Relaxed structures: amorphous Y66Zr34 oxynitride with 25% N

A learned potential made each cell by melting and quenching, and DFT then relaxed it at 0 K.

A cell of the glass, with its volume free (N15O46Y27Zr14), relaxed in r2SCAN+rVV10:
102
Lattice="11.4751 0 0 0 11.4751 0 0 0 11.4751" pbc="T T T"
Y 0.615 7.356 0.01
Y 0.342 2.042 0.204
O 11.17 4.302 0.151
Zr 9.087 3.813 0.316
O 4.097 4.194 0.661
Y 8.4 11.356 0.671
O 2.75 6.781 0.874
O 7.282 3.377 1.124
O 1.045 9.276 1.117
N 4.894 1.293 1.323
O 3.96 9.251 1.257
O 2.044 0.37 1.357
O 5.39 6.385 1.361
O 8.428 7.747 1.559
Y 3.006 2.437 1.68
O 6.762 10.36 1.852
O 9.884 10.354 1.867
Y 6.393 8.202 2.04
O 9.525 4.443 2.182
N 0.086 6.838 2.232
O 11.347 1.979 2.436
Zr 0.07 4.904 2.377
Zr 3.808 5.486 2.394
O 2.048 4.28 2.523
Y 0.324 10.98 2.591
Y 4.056 11.038 2.565
O 8.047 1.053 2.724
Y 2.067 8.179 2.735
Y 6.202 2.422 2.789
Y 9.946 8.29 3.093
O 5.028 4.172 3.335
Y 9.302 2.683 3.411
O 2.847 1.499 3.748
Zr 7.158 10.826 3.745
N 3.626 6.863 3.909
O 0.411 9.091 3.933
O 5.562 0.58 4.162
N 6.195 9.007 4.247
O 3.097 9.767 4.182
O 11.331 4.436 4.409
Y 0.798 2.234 4.519
O 7.573 3.369 4.631
O 8.784 10.086 4.65
O 0.386 0.098 4.784
O 9.288 7.221 4.986
Zr 4.463 8.218 5.143
O 10.085 1.993 5.283
Y 5.955 4.85 5.328
Y 3.967 1.28 5.599
Y 1.453 9.91 5.817
Y 10.96 6.119 5.908
Y 7.746 8.349 6.01
N 4.447 3.465 6.112
Y 9.943 11.363 6.056
N 5.655 6.974 6.401
O 1.781 2.417 6.466
Y 8.683 3.005 6.614
Zr 2.64 4.137 6.8
O 3.285 8.794 6.83
O 0.365 8.187 6.975
O 2.796 11.433 7.007
O 1.288 5.618 7.264
O 8.874 9.722 7.325
N 6.881 4.152 7.43
N 9.786 4.96 7.468
O 5.333 0.992 7.574
N 8.57 0.986 7.708
O 6.024 9.7 7.739
O 11.357 11.069 7.71
Zr 5.318 2.967 8.024
Zr 4.158 10.49 8.209
Y 2.114 7.558 8.325
Zr 8.068 5.479 8.449
Zr 5.59 7.564 8.396
N 7.621 7.467 8.545
Zr 7.607 10.863 8.538
N 3.219 3.503 8.576
Y 10.638 9.066 8.626
Y 1.924 1.494 8.701
O 11.461 2.709 9.128
Y 11.278 4.877 9.217
Y 10.253 0.892 9.255
N 3.877 8.791 9.505
N 3.615 0.257 9.791
N 4.71 6.028 9.799
O 1.074 8.836 9.774
O 1.63 5.918 9.964
O 10.421 7.167 9.999
O 9.141 10.35 9.979
O 5.52 3.002 10.1
O 0.659 0.353 10.32
Zr 3.141 4.593 10.346
O 6.822 0.1 10.377
N 8.268 5.178 10.513
Zr 5.168 1.137 10.811
Y 8.404 7.618 10.839
O 2.225 2.797 11.032
Y 2.164 10.384 11.045
Zr 4.334 7.759 11.242
O 6.311 8.214 11.171
O 9.544 1.797 11.305
Y 6.087 4.823 11.377

A cell of the glass, with its volume free (N15O46Y27Zr14), relaxed in r2SCAN+rVV10:
102
Lattice="11.3898 0 0 0 11.3898 0 0 0 11.3898" pbc="T T T"
O 7.326 2.322 0.016
O 10.417 6.289 0.309
O 10.296 3.183 0.536
Y 6.115 10.237 0.643
O 1.17 8.395 0.734
O 1.326 4.366 0.794
O 4.144 6.507 0.837
Y 11.066 10.284 0.929
Zr 8.879 1.538 1.009
Y 5.427 2.217 1.076
Y 8.644 7.581 1.191
N 4.194 9.265 1.183
O 1.871 11.283 1.261
Y 1.112 2.045 1.523
O 7.978 11.163 1.506
Y 3.33 4.625 1.623
Zr 10.794 4.803 1.6
N 5.904 4.659 1.695
O 10.671 0.831 2.022
O 6.819 8.376 2.083
O 3.307 2.527 2.233
O 8.948 5.379 2.425
N 10.306 8.823 2.512
Zr 3.348 10.558 2.487
Y 4.893 7.584 2.634
N 5.081 0.271 2.676
N 8.059 2.261 2.879
Y 0.956 7.871 2.887
O 0.17 3.384 3.117
Zr 7.241 4.263 3.102
O 0.108 5.975 3.372
Y 7.093 0.142 3.54
O 2.992 8.736 3.51
O 3.118 5.547 3.568
Y 10.073 2.069 4.03
O 2.368 0.277 4.167
Y 4.12 1.816 4.25
O 5.809 3.457 4.409
Zr 9.809 9.382 4.377
Y 9.539 5.764 4.55
O 7.289 5.92 4.505
Y 1.39 4.507 4.775
N 10.2 0.011 4.955
O 5.009 7.378 4.976
N 7.86 9.914 4.976
N 0.579 9.035 5.137
O 8.875 3.758 5.253
Y 4.602 5.117 5.334
Zr 0.799 11.084 5.292
O 9.408 7.67 5.541
N 6.095 1.001 5.617
Y 7.071 7.884 5.59
Y 3.1 8.224 5.624
O 0.286 2.611 5.731
N 3.061 3.186 5.661
Zr 6.935 2.807 6.202
O 11.056 5.363 6.241
O 2.718 6.128 6.282
Zr 8.528 11.261 6.549
Y 11.177 7.528 6.884
Zr 10.229 3.429 6.98
O 5.817 4.291 7.002
N 4.144 9.738 6.972
N 8.793 1.889 7.09
O 1.152 0.125 7.211
Zr 2.111 2.331 7.254
Zr 5.298 0.219 7.353
O 7.199 7.612 7.784
O 1.747 8.179 7.827
O 9.819 10.417 7.833
O 6.998 10.519 7.836
Zr 2.459 10.114 8.13
O 6.305 1.928 8.161
N 3.499 1 8.255
O 0.165 2.548 8.323
Zr 2.718 6.011 8.373
N 2.571 3.962 8.502
O 9.451 4.216 8.726
O 9.891 7.467 8.665
Y 5.375 8.534 8.678
Y 4.764 3.327 8.898
Y 8.106 5.937 8.953
Y 11.09 0.511 9.053
Y 8.497 9.258 9.177
Y 8.076 2.479 9.405
N 4.37 6.605 9.413
O 6.684 4.372 9.627
O 1.241 6.113 9.722
O 3.657 9.698 9.715
O 1.018 10.351 9.857
Y 0.771 3.867 10.039
O 6.642 9.225 10.248
O 9.427 0.84 10.387
Y 11.308 7.687 10.367
Y 2.939 0.315 10.64
O 1.286 1.804 10.707
O 7.47 6.578 10.919
O 4.968 0.636 11.13
O 4.422 3.739 11.051
Zr 5.733 5.48 11.142
Y 3.137 8.062 11.126
O 9.672 9.052 11.065

A cell of the glass, with its volume free (N15O44Y27Zr13), relaxed in r2SCAN+rVV10:
99
Lattice="11.2279 0 0 0 11.2279 0 0 0 11.2279" pbc="T T T"
O 4.996 1.667 0.068
Zr 3.619 3.05 0.218
O 10.476 3.75 0.208
Zr 4.539 5.923 0.191
Y 2.411 10.957 0.338
Y 1.706 7.18 0.411
Zr 4.983 9.013 0.415
Y 8.05 7.99 0.491
O 10.686 7.279 0.645
O 5.953 7.113 0.981
N 2.015 1.969 1.081
Y 8.419 4.758 1.123
Y 6.871 1.655 1.261
O 9.231 9.619 1.562
O 9.136 1.757 1.687
O 4.252 4.487 1.714
N 1 9.799 1.704
O 3.84 10.199 1.824
O 3.414 7.366 1.913
O 6.334 9.479 2.086
Y 10.673 0.219 2.171
Y 0.439 3.765 2.175
O 1.108 5.871 2.302
O 8.218 6.738 2.307
O 7.034 3.536 2.478
O 4.573 1.663 2.833
O 9.781 4.542 2.913
Y 10.381 6.815 2.891
Zr 2.514 1.681 3.116
Zr 3.073 5.752 3.247
Y 6.116 7.498 3.248
O 7.036 0.554 3.294
Zr 8.161 10.031 3.262
Y 2.408 9.117 3.39
O 0.3 1.847 3.517
Zr 5.036 10.923 3.533
Y 8.696 2.79 3.743
N 2.513 3.699 3.714
Y 5.231 3.57 3.908
N 9.877 10.62 4.167
N 4.963 5.828 4.294
N 2.812 11.208 4.285
O 4.723 9.002 4.391
O 2.345 7.077 4.631
O 11.022 7.739 4.716
N 7.662 8.585 4.653
O 7.013 3.532 5.231
O 5.477 0.316 5.499
Y 10.901 0.792 5.489
Zr 1.856 3.647 5.711
N 0.129 4.694 5.681
O 9.277 2.134 5.79
Y 7.155 5.593 6.038
Y 9.601 8.917 5.972
O 3.935 2.832 6.062
Zr 0.786 6.601 6.245
Y 3.987 6.985 6.226
Y 3.416 0.72 6.33
Y 6.274 9.582 6.309
O 1.336 1.806 6.558
Y 7.211 1.816 6.737
O 2.621 5.189 6.792
O 10.6 7.555 7.276
O 10.283 10.726 7.302
Y 10.087 3.639 7.399
O 2.184 7.778 7.372
N 5.585 5.702 7.498
O 7.85 8.463 7.629
N 4.816 8.644 7.591
N 8.41 5.098 7.738
O 6.91 11.137 7.789
Y 4.18 4.026 8.009
O 2.658 10.915 8.079
O 5.805 2.552 8.304
N 8.476 2.476 8.627
O 0.009 5.224 8.638
Y 0.591 0.255 8.677
Y 6.172 7.467 8.831
Zr 3.061 8.962 8.754
Y 9.602 6.637 8.908
O 11.108 2.308 9.06
Y 8.522 10.331 9.075
Zr 7.209 4.078 9.159
Y 5.66 0.584 9.518
O 2.898 2.917 9.549
Y 0.939 3.942 9.987
O 9.349 8.582 10.01
N 1.39 9.265 10.134
O 5.17 4.523 10.174
N 3.96 7.604 10.34
O 4.151 10.36 10.312
Zr 9.397 2.008 10.438
O 7.886 6.022 10.41
O 6.617 9.155 10.398
N 10.386 0.064 10.507
O 7.571 0.581 10.593
O 7.677 3.252 11.021
O 2.467 5.15 11.141
Zr 10.882 9.365 11.191

A cell of the glass, with its volume free (N15O46Y27Zr14), relaxed in r2SCAN+rVV10:
102
Lattice="11.3957 0 0 0 11.3957 0 0 0 11.3957" pbc="T T T"
O 1.227 2.804 0.176
O 4.856 8.686 0.164
O 7.514 3.85 0.339
Y 6.032 10.75 0.38
N 7.615 8.954 0.642
O 3.271 4.885 0.726
O 1.385 0.173 0.802
O 6.043 6.327 0.912
O 10.434 10.293 0.907
Y 5.469 4.131 1.24
N 10.409 4.29 1.218
Y 8.704 5.694 1.268
O 4.03 11.166 1.346
Zr 1.052 4.762 1.399
Y 3.755 7.041 1.391
Y 2.821 1.725 1.466
O 10.307 7.46 1.545
Y 8.771 2.364 1.748
O 7.006 0.874 1.79
O 1.809 9.176 2.042
Zr 0.185 11.081 2.48
O 1.789 6.3 2.566
O 4.38 2.754 2.689
Y 6.877 7.949 2.673
O 10.514 1.411 2.773
O 1.632 3.395 2.778
O 7.048 3.425 2.923
Zr 0.368 7.92 2.932
O 4.708 8.333 3.118
Y 3.427 10.175 3.285
Zr 6.021 1.596 3.391
O 4.917 5.568 3.36
N 8.072 6.102 3.546
N 1.72 0.384 3.822
N 11.041 9.741 3.898
Y 3.238 4.327 3.955
O 7.615 9.205 4.168
N 4.851 0.162 4.267
Y 0.492 2.29 4.377
Zr 6.687 4.893 4.538
N 11.169 7.076 4.713
O 7.388 1.118 4.913
Y 4.247 7.316 5.037
O 2.339 8.81 5.066
Y 9.677 5.511 5.203
O 5.353 3.069 5.341
Y 9.481 8.783 5.31
Y 6.471 10.523 5.439
O 2.386 3.001 5.453
Zr 0.913 10.623 5.47
O 11.138 3.911 5.747
O 2.621 5.886 5.694
Y 3.829 1.368 5.798
N 8.128 3.884 5.91
N 5.806 6.097 6.063
Zr 1.133 7.508 6.233
N 0.111 0.988 6.417
O 5.14 8.888 6.383
Zr 6.987 2.344 6.504
N 11.268 9.187 6.652
O 8.915 6.942 6.82
O 8.039 9.709 6.839
O 2.629 11.187 6.783
Y 1.626 4.329 7.054
O 5.565 0.518 7.199
Y 10.093 2.711 7.263
Y 6.851 7.739 7.309
O 0.362 6.058 7.668
Y 5.064 5.02 7.822
O 8.367 1.551 7.928
Y 3.816 9.732 7.921
Zr 1.446 1.123 8.033
O 3.18 2.39 8.155
N 2.061 8.354 8.184
O 6.105 3.166 8.391
Zr 0.14 9.451 8.63
O 2.967 5.297 8.689
Y 7.898 10.827 8.674
N 0.482 2.827 8.796
Y 9.755 6.356 8.755
O 6.142 6.414 9.008
O 9.437 4.167 9.142
Y 4.877 1.351 9.223
O 6.586 9.102 9.175
N 1.201 11.055 9.415
Zr 1.608 6.885 9.551
O 9.76 10.256 9.689
N 11.087 7.841 9.846
O 4.155 10.802 9.809
Y 7.741 2.803 9.861
O 6.806 0.748 10.178
Y 2.68 3.698 10.186
Zr 10.868 3.596 10.536
O 8.558 6.846 10.633
O 0.842 5.176 10.654
Zr 6.475 7.682 10.716
Y 11.064 0.382 10.85
O 9.58 2.003 11.015
O 4.294 2.515 11.108
O 2.448 7.683 11.132
Y 2.71 9.944 11.296
Zr 9.615 8.677 11.385

A cell of the glass, with its volume free (N15O43Y25Zr14), relaxed in r2SCAN+rVV10:
97
Lattice="11.1824 0 0 0 11.1824 0 0 0 11.1824" pbc="T T T"
O 10.349 5.306 0.055
Zr 5.416 8.841 0.13
N 1.477 11.117 0.059
O 7.688 5.62 0.171
Y 9.232 7.204 0.23
O 0.738 2.784 0.51
N 3.71 1.697 0.587
Y 8.141 0.954 0.661
O 5.083 4.508 0.983
O 6.695 10.299 1.137
Zr 3.946 6.184 1.242
O 2.145 5.379 1.311
N 3.826 9.78 1.259
Zr 1.806 1.378 1.529
O 6.19 2.035 1.571
O 0.156 8.418 1.615
Y 10.093 3.692 1.689
Zr 4.971 0.251 1.938
O 5.617 7.604 2.132
Y 6.9 5.607 2.191
O 8.472 7.282 2.374
O 9.235 1.58 2.508
Y 4.141 3.275 2.605
Y 2.08 9.489 2.78
O 1.74 3.097 2.943
O 8.207 4.073 2.948
O 0.942 0.205 3.042
Y 7.2 9.146 3.022
N 3.495 0.999 3.325
N 4.044 5.565 3.298
O 10.667 5.357 3.394
Y 1.739 5.288 3.599
Y 10.343 7.71 3.622
Y 7.256 2.05 3.678
N 6.136 11.125 3.715
Y 10.162 0.324 4.005
O 1.383 7.505 4.025
O 9.074 9.638 4.012
O 5.58 3.28 4.111
Y 4.752 7.504 4.398
Zr 1.914 1.932 4.694
N 3.376 9.293 4.661
Y 8.997 4.928 4.83
Zr 4.392 11.07 4.916
O 6.77 5.774 5.165
N 8.492 1.291 5.409
N 6.358 8.67 5.448
N 2.46 3.686 5.647
Y 4.793 4.604 5.602
O 9.35 6.923 5.553
N 0.216 1.314 5.681
Zr 2.067 8.164 5.976
Y 7.624 10.461 5.971
O 2.836 0.789 6.15
O 3.676 6.583 6.094
O 10.192 3.912 6.213
N 0.399 9.286 6.325
O 5.439 0.216 6.63
Zr 7.401 7.182 6.59
Zr 9.687 1.997 6.856
O 5.26 2.999 6.995
Y 0.89 4.489 7.126
O 1.092 6.606 7.132
Zr 0.879 11.118 7.092
O 8.527 8.861 7.25
Y 10.348 7.641 7.524
Y 3.27 2.495 7.662
Y 5.15 9.421 7.721
O 3.052 8.807 7.757
O 5.706 7.24 7.947
O 8.144 2.716 8.037
N 10.323 0.379 8.111
Zr 6.423 1.664 8.097
O 7.143 10.908 8.191
N 8.32 6.197 8.382
Y 3.299 6.696 8.611
O 1.986 0.925 8.746
O 2.584 4.471 8.693
O 11.017 3.555 8.917
O 4.568 1.745 9.241
Y 8.78 9.968 9.227
Y 8.896 4.181 9.547
O 6.145 4.275 9.578
Zr 6.61 6.31 9.622
O 10.306 8.339 9.692
O 4.741 10.05 9.778
Y 11.04 1.378 10.071
O 1.764 6.963 10.134
O 6.882 1.627 10.177
Zr 3.284 0.267 10.26
Y 1.167 4.803 10.549
O 7.36 8.269 10.457
N 4.713 7.019 10.605
Zr 5.45 2.834 10.843
Y 0.883 8.857 10.838
O 9.651 10.992 10.902
O 9.276 2.673 11.104

A cell of the glass, with its volume free (N15O46Y27Zr14), relaxed in r2SCAN+rVV10:
102
Lattice="11.537 0 0 0 11.537 0 0 0 11.537" pbc="T T T"
Y 10.257 8.029 0.068
O 8.738 9.663 0.17
O 8.594 6.774 0.428
Y 6.4 6.425 0.501
O 1.355 3.455 0.597
Zr 7.786 2.45 0.693
O 11.19 0.397 0.762
O 7.424 4.463 0.949
Y 1.88 5.644 0.922
Y 2.82 1.862 1.006
Y 9.688 4.997 1.116
O 3.407 7.329 1.155
Y 4.294 9.545 1.15
O 9.578 2.793 1.486
O 11.368 6.489 1.501
N 2.489 10.973 1.519
Y 7.383 10.855 1.636
O 6.468 2.428 2.187
N 6.14 6.281 2.696
Y 10.633 1.174 2.756
O 6.986 9.128 2.816
O 5.449 11.335 2.794
Zr 6.806 4.423 2.977
O 8.601 0.54 3.133
O 3.107 2.084 3.167
O 8.733 5.206 3.242
N 2.251 5.434 3.189
Y 4.076 6.831 3.373
N 3.985 9.039 3.394
Y 0.271 6.702 3.732
Y 2.188 10.382 3.696
Y 7.888 7.392 3.848
Y 5.268 1.685 3.885
O 4.975 4.074 4
O 10.009 8.077 4.03
O 0.045 11.083 3.981
Zr 2.989 3.844 4.154
Zr 5.58 9.859 4.226
O 1.095 8.621 4.502
O 11.058 4.918 4.639
O 10.005 2.383 4.798
O 7.332 3.089 4.837
Zr 8.38 1.213 5.126
Zr 9.175 4.375 5.15
Zr 10.919 9.541 5.218
O 6.588 0.067 5.423
O 6.752 8.55 5.411
O 7.62 5.769 5.58
N 4.461 6.315 5.832
O 9.423 11.074 5.779
N 4.429 2.007 5.943
O 2.391 4.085 6.016
N 4.358 9.927 6.221
Y 5.788 4.301 6.338
Y 0.286 3.979 6.521
O 0.81 1.836 6.71
Zr 5.117 8.036 6.839
O 9.478 8.42 6.774
Zr 5.026 0.352 6.935
Y 7.825 9.891 6.884
N 9.777 4.738 7.148
O 8.526 1.709 7.242
Zr 3.002 5.848 7.227
O 0.99 6.131 7.174
N 0.3 10.033 7.165
Y 10.73 0.647 7.406
Y 2.749 2.405 7.594
Y 8.362 6.521 7.567
Y 2.522 9.76 7.889
O 4.143 4.295 7.993
O 3.284 0.273 8.078
N 3.534 7.67 8.103
O 6.824 8.096 8.142
O 7.042 4.714 8.219
Zr 10.542 9.126 8.519
O 6.282 10.795 8.465
O 5.509 1.697 8.611
N 1.102 3.675 8.838
N 9.053 10.508 8.833
Y 9.039 3.559 8.85
Y 7.59 0.943 9.102
Y 0.139 5.756 9.164
O 9.981 7.282 9.385
N 10.287 1.529 9.55
Y 5.406 3.76 9.762
Y 4.391 0.304 10.092
Y 7.03 9.381 10.103
O 7.443 2.894 10.26
N 3.081 9.826 10.3
Zr 0.358 2.693 10.384
Y 3.627 7.45 10.359
N 11.343 9.707 10.434
O 10.408 4.359 10.526
O 1.555 6.58 10.509
O 1.889 1.078 10.584
O 4.792 5.524 10.817
Zr 9.97 11.311 10.797
O 4.453 2.214 11.194
O 5.609 8.219 11.158
Zr 1.517 10.715 11.264
O 8.138 0.628 11.4
O 5.841 10.817 11.45
